Relaxed structures from a DFT study of an O vacancy near the interface of amorphous Al2O3 on amorphous InGa3Zn2O8

They can include metastable forms and reference structures, such as a clean host or a free molecule. Learned potentials proposed many of the starting structures, and made any amorphous part.

A periodic cell (Al52Ga30In10O157Zn20), relaxed in r2SCAN:
269
Lattice="11 0 0 0 11 0 0 0 25.3497" pbc="T T T"
Ga 8.345 3.899 0.223
O 7.848 9.364 0.228
O 0.263 9.892 0.275
In 2.493 3.897 0.428
Zn 7.54 0.318 0.71
Zn 3.576 0.68 0.679
O 5.598 7.187 0.748
Ga 9.567 9.08 0.928
Ga 5.523 5.228 0.958
Ga 3.409 7.333 1.005
O 5.764 3.187 1.206
O 3.664 5.463 1.157
O 8.922 5.46 1.159
In 10.957 6.179 1.246
O 1.489 7.715 1.195
O 8.963 2.822 1.609
O 2.963 2.291 1.68
Zn 10.91 2.86 1.693
O 3.269 10.105 1.727
O 0.337 0.977 1.753
Zn 1.42 9.698 1.895
O 8.966 10.546 2.135
O 6.257 0.35 2.184
O 0.76 4.46 2.332
O 9.851 7.791 2.333
Ga 6.025 2.095 2.619
O 5.991 5.502 2.798
Zn 8.283 6.409 2.766
O 3.904 7.82 2.777
O 7.238 7.999 3.112
Ga 10.271 0.371 3.157
Zn 8.675 3.693 3.264
Ga 5.599 7.283 3.309
Ga 3.83 9.864 3.448
Ga 2.807 2.015 3.462
In 7.271 10.014 3.474
O 0.365 9.828 3.6
O 4.635 2.541 3.868
O 7.271 2.461 3.935
Zn 4.759 4.576 3.906
O 0.941 6.719 3.884
Ga 10.699 8.069 3.966
O 2.846 0.346 4.132
Ga 1.253 4.814 4.082
O 10.011 1.858 4.274
O 8.716 5.25 4.303
Zn 2.788 7.137 4.333
O 5.399 9.779 4.396
O 1.741 2.949 4.588
O 3.095 5.209 4.677
O 8.654 10.688 4.921
O 2.934 8.918 5.043
O 5.133 7.229 5.146
Zn 1.583 10.351 5.131
Ga 8.312 1.536 5.198
Ga 5.484 2.46 5.564
O 5.903 4.269 5.62
O 10.046 8.013 5.655
O 0.522 4.707 5.836
Zn 10.718 2.903 5.859
Ga 4.606 8.862 5.97
O 6.656 1.158 6.107
In 7.817 4.997 6.212
Zn 4.812 5.867 6.402
O 8.762 2.879 6.483
In 2.442 3.872 6.54
Zn 10.758 6.336 6.609
O 4.05 2.444 6.745
In 9.139 9.597 6.695
O 0.554 10.309 6.704
O 4.54 10.46 6.992
O 7.107 9.183 7.217
O 0.964 2.463 7.447
Ga 6.318 10.826 7.378
O 9.194 5.749 7.49
O 1.337 7.065 7.507
O 6.323 6.029 7.64
O 3.653 5.105 7.743
Zn 1.519 0.596 7.78
O 4.227 8.063 7.784
Ga 0.859 8.761 7.788
O 8.878 0.284 8.061
Ga 4.457 1.933 8.459
In 8.052 2.234 8.463
O 10.123 8.909 8.511
O 6.14 1.177 8.697
Zn 2.917 6.729 8.706
Ga 3.874 9.801 8.674
In 6.201 7.837 8.774
O 3.164 0.753 8.915
Ga 5.458 4.844 8.931
O 2.041 9.56 8.901
O 7.137 4.011 9.072
Ga 0.386 2.759 9.222
Zn 8.785 5.157 9.263
O 9.657 3.234 9.514
O 5.495 9.71 9.637
O 0.273 0.892 9.717
O 4.524 3.31 9.669
O 1.658 3.978 9.79
Ga 9.623 10.927 9.759
O 4.865 6.316 9.946
O 7.813 7.322 9.971
Ga 9.531 7.936 9.957
O 10.116 6.256 10.343
Zn 1.924 0.053 10.383
Zn 6.319 0.246 10.562
O 8.233 0.992 10.552
O 2.162 6.978 10.646
Ga 3.104 3.361 10.827
O 9.853 9.505 11.015
In 0.807 5.447 11.137
O 2.991 9.814 11.355
O 2.471 1.773 11.535
In 9.152 2.588 11.639
Ga 4.443 6.404 11.747
Zn 7.857 6.345 11.751
O 0.035 3.528 11.918
O 5.332 1.053 12.037
O 3.533 4.702 12.042
Ga 2.198 8.311 11.97
O 8.274 4.493 12.114
O 6.091 6.953 12.379
Zn 3.701 0.184 12.527
Ga 1.097 1.562 12.81
O 10.308 1.122 12.854
O 8.515 7.895 12.937
Ga 9.868 9.156 12.878
O 3.518 7.472 12.999
O 0.634 8.344 13.079
O 0.631 5.67 13.266
Ga 6.195 1.911 13.377
O 1.985 0.082 13.51
Ga 6.761 8.278 13.539
O 8.04 2.163 13.599
O 6.017 3.728 13.621
Al 0.103 4.058 13.612
Al 7.872 4.137 13.799
Zn 4.151 4.189 13.765
O 6.617 10.085 13.774
O 1.334 2.874 14.057
Al 0.67 7.036 14.343
O 9.618 4.017 14.549
O 9.729 10.07 14.477
Ga 9.456 0.994 14.617
O 7.55 5.651 14.731
Al 3.799 7.502 14.827
O 5.506 1.396 15.073
O 4.277 5.703 15.074
O 5.782 7.647 15.063
O 3.39 9.301 15.087
Al 2.028 10.466 15.136
O 2.127 6.778 15.261
Al 6.51 10.906 15.303
O 10.309 7.217 15.446
O 3.337 3.44 15.52
Al 5.981 5.772 15.641
Al 1.569 2.524 15.824
O 8.057 0.544 15.927
O 10.587 1.949 15.91
Al 2.627 5.151 15.898
Al 8.657 6.501 15.907
O 2.341 0.949 16.038
Al 9.981 8.994 15.968
O 0.72 9.636 16.038
O 0.918 4.304 16.093
O 8.288 8.32 16.07
Al 4.848 2.696 16.175
Al 10.16 3.713 16.305
O 5.971 4.083 16.466
O 5.763 9.861 16.486
Al 6.622 8.291 16.715
Al 4.11 9.387 16.72
O 8.949 4.959 16.888
O 4.139 7.675 17.023
O 6.862 6.489 17.065
Al 7.449 3.894 17.48
Al 7.969 1.335 17.559
O 2.748 5.316 17.642
O 4.394 1.946 17.666
O 2.957 10.195 17.656
O 1.648 2.552 17.794
Al 1.207 9.613 17.776
Al 2.765 1.021 17.928
O 10.278 9.11 18.103
O 10.351 3.427 18.174
Al 2.983 7 18.165
O 1.492 7.938 18.214
Al 1.334 4.342 18.297
O 6.579 0.549 18.362
O 9.421 0.807 18.478
Al 10.988 1.788 18.515
O 0.201 5.692 18.527
O 6.916 8.543 18.461
O 0.975 0.208 18.573
Al 7.316 6.798 18.844
Al 9.54 5.014 18.921
O 9.078 6.823 18.934
Al 10.841 7.406 18.906
O 7.571 4.75 19.054
Al 5.219 1.529 19.222
Al 9.521 10.24 19.338
Al 6.456 10.037 19.404
O 3.48 0.925 19.676
O 4.803 9.34 19.678
O 3.539 6.813 19.805
O 6.041 6.431 20.039
O 6.028 2.902 20.138
O 1.958 4.253 20.06
O 0.544 1.895 20.237
O 8.04 10.056 20.247
Al 1.058 0.148 20.469
Al 6.224 4.697 20.506
O 0.256 7.473 20.636
Al 4.995 7.816 20.649
O 2.174 9.733 20.583
O 5.787 0.454 20.663
O 9.846 4.712 20.657
Al 3.857 10.46 20.694
Al 3.012 5.494 20.826
O 10.515 10.316 20.766
Al 1.373 3.033 21.231
O 4.444 4.607 21.392
Al 6.637 1.818 21.493
Al 0.109 5.826 21.523
Al 1.801 8.142 21.523
O 6.336 8.543 21.64
O 1.863 6.248 21.929
O 3.665 8.201 21.895
Al 7.68 9.555 21.909
O 8.318 2.341 21.979
O 7.253 4.884 22.022
Al 8.941 4.214 22.139
O 2.75 2.452 22.25
O 1.082 0.397 22.269
O 0.467 3.975 22.384
O 3.98 10.925 22.5
Al 10.699 10.171 22.585
Al 4.195 3.395 22.665
O 9.175 9.05 22.73
O 9.845 6.036 22.756
O 7.179 0.084 22.875
O 5.688 2.462 22.854
Al 2.548 0.827 23.046
O 0.885 8.815 23.029
Al 6.634 5.764 23.442
Al 8.508 1.348 23.467
O 5.059 6.386 23.454
Al 4.272 7.91 23.493
Al 5.443 10.802 23.54
Al 9.307 7.466 23.555
O 10.015 0.474 23.876
O 9.303 3.779 23.941
Al 0.069 3.969 24.067
O 7.639 7.103 24.054
O 5.438 9.141 24.162
O 4.079 3.488 24.427
O 2.939 8.016 24.645
O 2.134 0.56 24.702
Al 5.741 2.601 24.772
O 6.673 4.574 24.825
Al 1.111 8.383 24.779
O 5.156 0.869 24.913
O 7.57 1.917 24.872
O 0.95 5.168 24.997
O 10.324 7.694 24.995
O 0.537 2.599 25.085
Al 6.634 8.189 25.077
Al 0.423 0.752 25.23

A periodic cell (Al52Ga30In10O157Zn20, charge +1, net moment 1 μB), relaxed in r2SCAN:
269
Lattice="11 0 0 0 11 0 0 0 25.3497" pbc="T T T"
O 7.861 9.34 0.231
Ga 8.346 4.015 0.31
O 0.293 9.899 0.297
In 2.518 3.897 0.449
Zn 7.543 0.283 0.632
Zn 3.613 0.687 0.715
O 5.604 7.149 0.754
Ga 9.588 9.087 0.943
Ga 5.528 5.207 0.974
Ga 3.428 7.326 1.012
O 8.966 5.548 1.146
O 5.818 3.189 1.199
O 3.675 5.454 1.187
O 1.518 7.737 1.221
In 0.015 6.206 1.296
O 8.998 2.877 1.599
O 3.002 2.293 1.69
Zn 10.941 2.875 1.723
O 3.301 10.092 1.719
O 0.369 1 1.781
Zn 1.454 9.692 1.922
O 6.278 0.342 2.134
O 8.996 10.564 2.114
O 0.807 4.466 2.329
O 9.884 7.812 2.351
Ga 6.055 2.077 2.609
O 6.028 5.487 2.8
Zn 8.328 6.422 2.806
O 3.939 7.819 2.773
O 7.261 8.008 3.069
Ga 10.287 0.37 3.176
Zn 8.725 3.648 3.321
Ga 5.634 7.272 3.295
Ga 3.871 9.857 3.44
In 7.301 10.024 3.442
Ga 2.841 2.014 3.473
O 0.398 9.843 3.614
O 7.302 2.423 3.92
O 4.671 2.528 3.86
Zn 4.796 4.563 3.912
O 0.974 6.721 3.856
Ga 10.743 8.081 3.977
O 2.885 0.34 4.12
Ga 1.295 4.817 4.084
O 10.022 1.891 4.256
O 8.748 5.24 4.305
Zn 2.822 7.136 4.327
O 5.442 9.792 4.383
O 1.77 2.952 4.586
O 3.132 5.213 4.673
O 8.707 10.687 4.892
O 2.98 8.914 5.031
O 5.188 7.229 5.131
Zn 1.639 10.351 5.139
Ga 8.333 1.522 5.207
Ga 5.503 2.437 5.565
O 5.931 4.243 5.614
O 10.083 8.01 5.656
O 0.552 4.718 5.827
Zn 10.72 2.932 5.865
Ga 4.66 8.863 5.954
O 6.683 1.143 6.112
In 7.832 5.003 6.214
Zn 4.837 5.862 6.375
O 8.776 2.879 6.474
In 2.462 3.868 6.539
Zn 10.791 6.337 6.624
O 4.057 2.425 6.728
In 9.152 9.584 6.68
O 0.613 10.309 6.71
O 4.565 10.46 6.979
O 7.121 9.166 7.192
O 0.967 2.484 7.439
Ga 6.342 10.812 7.392
O 9.223 5.745 7.48
O 1.376 7.063 7.508
O 6.35 6.018 7.609
O 3.689 5.091 7.721
Zn 1.528 0.63 7.756
O 4.263 8.058 7.751
Ga 0.898 8.762 7.791
O 8.868 0.274 8.042
Ga 4.458 1.919 8.444
In 8.048 2.236 8.444
O 10.148 8.898 8.472
O 6.142 1.175 8.692
Zn 2.972 6.731 8.669
Ga 3.892 9.788 8.651
In 6.222 7.819 8.755
O 3.159 0.735 8.888
Ga 5.473 4.829 8.905
O 2.079 9.492 8.953
O 7.151 4.012 9.064
Ga 0.391 2.769 9.22
Zn 8.804 5.172 9.256
O 9.659 3.24 9.483
O 5.521 9.705 9.609
O 0.279 0.891 9.693
O 4.534 3.294 9.654
Ga 9.615 10.95 9.744
O 1.683 3.974 9.767
O 4.891 6.306 9.899
O 7.848 7.262 9.925
Ga 9.553 7.92 9.905
O 10.209 6.272 10.28
Zn 1.932 0.041 10.359
O 8.223 1.012 10.529
Zn 6.307 0.254 10.556
O 2.331 6.963 10.698
Ga 3.118 3.345 10.812
O 9.818 9.501 10.961
In 0.876 5.461 11.108
O 3.019 9.854 11.379
O 2.457 1.771 11.524
In 9.123 2.639 11.589
Ga 4.322 6.449 11.67
Zn 7.754 6.358 11.717
O 0.006 3.573 11.87
O 5.309 1.087 12.012
O 3.51 4.703 12.018
Ga 2.22 8.363 11.983
O 8.217 4.521 12.091
O 5.998 6.997 12.313
Zn 3.675 0.234 12.556
O 10.274 1.164 12.782
Ga 1.067 1.575 12.777
Ga 9.813 9.139 12.8
O 8.444 7.902 12.903
O 3.483 7.484 13.043
O 0.618 8.372 13.016
O 0.68 5.674 13.226
Ga 6.165 1.944 13.351
O 1.937 0.106 13.526
Ga 6.676 8.286 13.493
O 8.011 2.189 13.575
Al 0.069 4.087 13.565
O 5.993 3.748 13.659
Zn 4.138 4.256 13.747
O 6.571 10.095 13.745
Al 7.844 4.166 13.786
O 1.267 2.884 14.028
Al 0.709 7.056 14.267
O 9.657 10.123 14.365
Ga 9.421 1.065 14.53
O 9.584 4.075 14.507
O 7.51 5.649 14.755
Al 3.792 7.509 14.855
O 5.425 1.381 15.017
O 5.754 7.659 15.048
O 4.27 5.696 15.124
O 3.303 9.321 15.103
O 10.284 7.301 15.247
Al 1.929 10.478 15.152
O 2.109 6.786 15.272
Al 6.446 10.915 15.265
O 3.26 3.437 15.479
Al 5.976 5.718 15.698
O 10.499 2.001 15.848
Al 1.446 2.543 15.797
Al 8.709 6.521 15.814
Al 9.923 9.012 15.762
O 7.994 0.618 15.885
Al 2.587 5.148 15.885
O 2.194 0.962 16.072
Al 4.708 2.627 16.121
O 0.888 4.322 16.084
O 8.277 8.318 16.08
O 0.596 9.668 16.073
Al 10.103 3.814 16.291
O 5.88 3.971 16.529
O 5.715 9.874 16.46
Al 6.565 8.281 16.692
Al 4.048 9.433 16.711
O 9.161 5.205 16.876
O 4.133 7.726 17.032
O 6.749 6.496 17.114
Al 7.978 1.176 17.56
O 4.254 1.841 17.597
O 2.804 5.325 17.631
O 2.872 10.177 17.685
O 1.517 2.606 17.838
Al 1.1 9.586 17.831
Al 2.63 0.997 17.936
Al 6.782 3.748 18.027
O 9.973 3.294 18.096
Al 2.994 7.018 18.163
O 1.469 7.886 18.195
O 6.504 0.581 18.284
O 10.328 9.091 18.329
Al 1.48 4.372 18.366
O 6.911 8.609 18.434
O 9.361 0.718 18.522
Al 10.883 1.824 18.546
O 0.92 0.247 18.593
O 0.236 5.589 18.615
Al 9.495 5.001 18.816
Al 7.34 6.85 18.826
Al 10.84 7.364 18.949
O 9.093 6.843 18.982
O 7.619 4.829 19.096
Al 5.087 1.612 19.197
O 5.737 3.303 19.422
Al 6.451 10.109 19.351
Al 9.472 10.176 19.451
O 3.405 0.922 19.706
O 3.538 6.838 19.818
O 4.857 9.441 19.813
O 6.028 6.492 19.999
O 2.062 4.224 20.096
O 0.479 1.946 20.259
O 7.948 10.041 20.32
Al 0.983 0.184 20.487
Al 6.148 4.791 20.506
O 5.871 0.811 20.588
O 9.848 4.71 20.62
O 2.067 9.712 20.566
O 0.232 7.454 20.686
Al 5.002 7.841 20.686
Al 3.705 10.433 20.706
Al 3.041 5.517 20.861
O 10.437 10.398 20.871
Al 1.398 3.027 21.247
O 4.481 4.613 21.41
Al 0.097 5.799 21.512
Al 1.754 8.136 21.557
O 6.328 8.382 21.77
Al 6.803 1.498 21.868
O 1.859 6.236 21.945
O 3.633 8.222 21.909
O 8.394 2.336 22.047
O 7.234 4.889 21.998
Al 7.621 9.475 21.98
Al 8.935 4.275 22.078
O 1.101 0.439 22.275
O 2.78 2.481 22.277
O 0.476 3.979 22.384
O 3.965 10.926 22.47
Al 4.237 3.41 22.694
Al 10.681 10.219 22.657
O 5.755 2.525 22.849
O 9.815 5.969 22.787
O 9.159 9.058 22.79
O 6.967 10.964 22.826
Al 2.563 0.859 23.062
O 0.875 8.849 23.053
Al 6.623 5.774 23.434
O 5.019 6.321 23.461
Al 4.255 7.856 23.498
Al 9.312 7.45 23.584
Al 5.351 10.711 23.593
Al 8.921 1.861 23.693
O 10.11 0.573 23.962
O 9.359 3.661 23.977
Al 0.144 4.014 24.08
O 7.636 7.09 24.067
O 5.382 9.081 24.234
O 4.122 3.491 24.451
O 2.923 7.967 24.641
O 2.182 0.561 24.717
Al 5.785 2.591 24.772
O 6.723 4.587 24.822
Al 1.12 8.388 24.799
O 5.151 0.872 24.892
O 7.593 1.897 24.855
O 0.986 5.215 25.009
O 10.349 7.692 25.003
O 0.61 2.634 25.098
Al 6.639 8.166 25.111
Al 0.499 0.761 25.292

A periodic cell (Al52Ga30In10O157Zn20, charge +2), relaxed in r2SCAN:
269
Lattice="11 0 0 0 11 0 0 0 25.3497" pbc="T T T"
Ga 8.366 3.902 0.239
O 7.884 9.396 0.234
O 0.298 9.918 0.285
In 2.522 3.912 0.453
Zn 7.615 0.355 0.735
Zn 3.623 0.682 0.705
O 5.602 7.2 0.724
Ga 9.6 9.096 0.938
Ga 5.546 5.234 0.963
Ga 3.456 7.351 1.002
O 5.811 3.198 1.214
O 3.692 5.476 1.176
O 8.966 5.453 1.16
O 1.532 7.735 1.207
In 0 6.195 1.278
O 8.98 2.805 1.613
O 3.011 2.298 1.683
Zn 10.923 2.869 1.712
O 3.313 10.1 1.729
O 0.393 0.994 1.778
Zn 1.463 9.704 1.905
O 9.002 10.562 2.144
O 6.278 0.341 2.165
O 0.802 4.453 2.329
O 9.871 7.797 2.336
Ga 6.035 2.081 2.615
O 6.026 5.502 2.794
Zn 8.309 6.406 2.756
O 3.947 7.826 2.781
O 7.262 8.001 3.082
Ga 10.314 0.376 3.159
Zn 8.67 3.678 3.265
Ga 5.634 7.275 3.32
Ga 3.873 9.858 3.449
Ga 2.82 1.998 3.455
In 7.292 10.011 3.461
O 0.389 9.825 3.6
O 7.28 2.43 3.939
O 4.648 2.525 3.862
Zn 4.777 4.558 3.875
O 0.957 6.708 3.862
Ga 10.724 8.066 3.962
O 2.878 0.334 4.134
Ga 1.278 4.807 4.077
O 10.023 1.842 4.281
O 8.733 5.24 4.293
Zn 2.807 7.126 4.296
O 5.432 9.793 4.42
O 1.758 2.935 4.585
O 3.122 5.202 4.67
O 8.649 10.669 4.94
O 2.962 8.894 5.036
O 5.186 7.22 5.149
Zn 1.615 10.321 5.11
Ga 8.327 1.518 5.199
Ga 5.49 2.439 5.553
O 5.912 4.242 5.6
O 10.088 8.006 5.655
Zn 10.722 2.905 5.834
O 0.542 4.697 5.829
Ga 4.627 8.842 5.961
O 6.677 1.171 6.152
In 7.827 4.991 6.189
Zn 4.829 5.83 6.362
O 8.773 2.874 6.478
In 2.457 3.843 6.511
Zn 10.774 6.318 6.599
O 4.043 2.39 6.731
In 9.123 9.554 6.682
O 0.634 10.299 6.717
O 4.529 10.434 7.016
O 7.095 9.148 7.225
O 0.959 2.436 7.423
Ga 6.316 10.796 7.357
O 9.199 5.755 7.481
O 1.351 7.033 7.516
O 6.338 5.975 7.613
Zn 1.631 0.62 7.652
O 3.683 5.046 7.72
O 4.246 8.025 7.754
Ga 0.893 8.744 7.772
O 8.854 0.247 8.053
Ga 4.446 1.879 8.444
In 8.009 2.197 8.412
O 10.139 8.853 8.456
Zn 2.954 6.691 8.624
O 6.113 1.111 8.711
In 6.204 7.779 8.744
Ga 3.88 9.733 8.686
O 3.123 0.726 8.919
Ga 5.444 4.785 8.892
O 2.067 9.438 8.97
O 7.119 3.958 9.083
Ga 0.351 2.684 9.181
Zn 8.783 5.113 9.224
O 9.633 3.199 9.489
O 4.502 3.248 9.667
O 5.471 9.62 9.686
O 0.204 0.865 9.784
O 1.627 3.883 9.787
Ga 9.561 10.903 9.755
O 4.881 6.265 9.89
O 7.83 7.204 9.925
Ga 9.547 7.835 9.854
Zn 1.855 0 10.326
O 10.194 6.201 10.324
Zn 6.263 0.199 10.56
O 8.174 0.956 10.558
O 2.337 6.896 10.698
Ga 3.075 3.25 10.804
O 9.749 9.42 10.936
In 0.87 5.365 11.119
O 2.956 9.851 11.371
O 2.391 1.744 11.632
In 9.098 2.595 11.555
Ga 4.222 6.413 11.618
Zn 7.677 6.276 11.664
Ga 2.185 8.339 11.918
O 5.224 1.076 11.989
O 0.001 3.456 11.975
O 3.42 4.658 11.986
O 8.186 4.459 12.086
O 5.914 6.87 12.337
Zn 3.592 0.218 12.551
Ga 9.767 9.018 12.744
O 10.142 1.099 12.83
Ga 0.95 1.492 12.831
O 8.378 7.798 12.93
O 0.567 8.253 12.908
O 3.418 7.479 13.044
Ga 6.058 1.938 13.317
O 0.805 5.528 13.264
Ga 6.593 8.224 13.408
O 1.868 0.041 13.569
O 7.896 2.169 13.568
Al 0.045 4.013 13.649
O 5.919 3.738 13.655
Zn 4.096 4.288 13.687
O 6.335 10.005 13.654
Al 7.779 4.107 13.76
Al 0.757 6.995 14.17
O 0.982 2.647 14.274
O 9.661 9.989 14.305
Ga 9.136 0.913 14.443
O 9.545 4.185 14.545
O 7.434 5.638 14.683
Al 3.712 7.543 14.851
O 5.401 1.375 15.028
O 4.186 5.714 15.067
O 5.755 7.636 15.065
O 3.305 9.325 15.149
O 10.344 7.218 15.167
Al 1.925 10.475 15.211
Al 6.253 10.798 15.194
O 2.059 6.822 15.3
O 3.302 3.464 15.498
Al 5.878 5.835 15.543
Al 8.799 6.424 15.531
Al 9.942 8.93 15.719
O 7.88 0.167 15.751
Al 1.727 2.623 15.893
Al 2.544 5.205 15.903
O 8.319 8.128 16.049
O 2.216 0.963 16.128
O 9.422 2.02 16.092
O 0.831 4.274 16.094
O 0.566 9.669 16.109
Al 4.835 2.688 16.151
Al 10.007 3.745 16.343
O 6.019 4.02 16.44
O 5.679 9.812 16.506
Al 6.63 8.263 16.675
O 8.883 5.102 16.81
Al 4.031 9.357 16.787
O 4.088 7.644 17.005
O 6.63 6.416 17.195
Al 8.26 1.023 17.255
Al 7.242 4.748 17.456
O 4.338 1.959 17.642
O 2.749 5.314 17.642
O 2.865 10.169 17.692
O 1.56 2.616 17.842
Al 1.105 9.584 17.877
Al 2.704 0.99 18.003
O 6.743 0.763 18.207
O 10.089 3.36 18.18
Al 2.989 6.996 18.204
O 1.481 7.879 18.222
Al 1.425 4.384 18.416
O 7.008 8.664 18.377
O 10.342 9.055 18.362
O 9.477 0.708 18.477
O 0.976 0.262 18.64
Al 10.936 1.835 18.647
O 0.167 5.608 18.576
Al 7.377 7.052 19
Al 10.854 7.358 18.996
O 7.622 4.651 19.12
Al 9.523 4.943 19.07
O 9.08 6.777 19.08
Al 5.249 1.617 19.18
Al 6.508 10.182 19.337
Al 9.558 10.208 19.456
O 4.878 9.375 19.647
O 3.514 0.928 19.676
O 3.591 6.823 19.825
O 6.095 6.473 20.046
O 5.997 2.959 20.147
O 2.033 4.29 20.128
O 0.55 1.961 20.314
O 8.037 10.038 20.256
Al 1.067 0.186 20.54
O 5.891 0.513 20.524
Al 6.232 4.729 20.56
O 2.156 9.74 20.567
O 0.296 7.427 20.705
Al 5.03 7.86 20.677
Al 3.849 10.435 20.679
O 9.911 4.662 20.761
Al 3.07 5.55 20.913
O 10.509 10.409 20.876
Al 1.436 3.065 21.307
O 4.495 4.651 21.429
Al 6.665 1.848 21.475
Al 0.173 5.811 21.65
Al 1.811 8.171 21.575
O 6.378 8.526 21.657
O 3.698 8.291 21.886
Al 7.697 9.568 21.94
O 8.336 2.375 21.971
O 7.273 4.925 22.047
O 1.937 6.304 22.013
Al 8.932 4.224 22.198
O 1.152 0.426 22.313
O 2.822 2.465 22.263
O 0.599 4.052 22.459
O 4.055 10.961 22.453
Al 4.247 3.425 22.692
Al 10.721 10.213 22.669
O 7.192 0.123 22.839
O 5.727 2.478 22.848
O 9.86 6.036 22.821
O 9.193 9.068 22.759
Al 2.63 0.846 23.073
O 0.909 8.851 23.057
O 5.069 6.424 23.406
Al 8.542 1.394 23.47
Al 6.645 5.808 23.469
Al 4.3 7.954 23.497
Al 5.483 10.835 23.547
Al 9.323 7.486 23.596
O 10.043 0.511 23.896
O 9.344 3.741 23.952
Al 0.105 3.988 24.116
O 7.653 7.134 24.082
O 5.474 9.175 24.162
O 4.124 3.524 24.445
O 2.969 8.043 24.644
O 2.19 0.569 24.718
Al 5.771 2.619 24.783
O 6.702 4.597 24.828
Al 1.145 8.401 24.805
O 5.163 0.901 24.899
O 7.589 1.932 24.872
O 0.98 5.195 25.029
O 10.357 7.718 25.017
O 0.589 2.614 25.109
Al 6.659 8.229 25.103
Al 0.485 0.773 25.26
